Relaxed crystal structures

KBaFe2O6 (P4/mmm), relaxed in r2SCAN:
{"group": "P4/mmm", "cell": {"a": 3.859, "c": 7.773}, "sites": [["Ba", "1a", 0, 0, 0], ["K", "1b", 0, 0, 0.5], ["Fe", "2h", 0.5, 0.5, 0.2605], ["O", "1c", 0.5, 0.5, 0], ["O", "1d", 0.5, 0.5, 0.5], ["O", "4i", 0, 0.5, 0.2517]]}

BaFe2SbO6 (P21/m), relaxed in r2SCAN:
{"group": "P2_1/m", "cell": {"a": 5.256, "b": 12.582, "c": 5.278, "beta": 119.49}, "sites": [["Ba", "2e", 0.0231, 0.25, 0.644], ["Fe", "4f", 0.3454, 0.5024, 0.6611], ["Sb", "2a", 0, 0, 0], ["O", "4f", 0.0086, 0.0822, 0.3279], ["O", "4f", 0.3105, 0.5901, 0.3119], ["O", "4f", 0.3231, 0.083, 0.0016]]}

BaMn(CO3)2 (R-3c), relaxed in r2SCAN:
{"group": "R-3c", "cell": {"a": 5.089, "c": 34.505}, "sites": [["Ba", "6a", 0, 0, 0.25], ["Mn", "6b", 0, 0, 0], ["C", "12c", 0, 0, 0.1294], ["O", "36f", 0.1959, 0.9107, 0.1285]]}

BaPbFe2O6 (P4/mmm), relaxed in r2SCAN:
{"group": "P4/mmm", "cell": {"a": 3.907, "c": 7.783}, "sites": [["Ba", "1a", 0, 0, 0], ["Pb", "1b", 0, 0, 0.5], ["Fe", "2h", 0.5, 0.5, 0.2536], ["O", "1c", 0.5, 0.5, 0], ["O", "1d", 0.5, 0.5, 0.5], ["O", "4i", 0, 0.5, 0.2558]]}

NaBaFe2O6 (C2/m), relaxed in r2SCAN:
{"group": "C2/m", "cell": {"a": 5.077, "b": 8.685, "c": 6.539, "beta": 109.77}, "sites": [["Ba", "2d", 0, 0.5, 0.5], ["Na", "2a", 0, 0, 0], ["Fe", "4g", 0, 0.3313, 0], ["O", "4i", 0.6885, 0, 0.1641], ["O", "8j", 0.2698, 0.1949, 0.1698]]}
